Relaxed crystal structures

Sb4SeS2 (R-3m), relaxed in optB88-vdW:
{"group": "R-3m", "cell": {"a": 4.12, "c": 39.384}, "sites": [["Sb", "6c", 0, 0, 0.146], ["Sb", "6c", 0, 0, 0.2859], ["Se", "3a", 0, 0, 0], ["S", "6c", 0, 0, 0.4156]]}

Sb4TeS2 (R-3m), relaxed in optB88-vdW:
{"group": "R-3m", "cell": {"a": 4.184, "c": 39.793}, "sites": [["Sb", "6c", 0, 0, 0.1466], ["Sb", "6c", 0, 0, 0.2814], ["Te", "3a", 0, 0, 0], ["S", "6c", 0, 0, 0.4187]]}
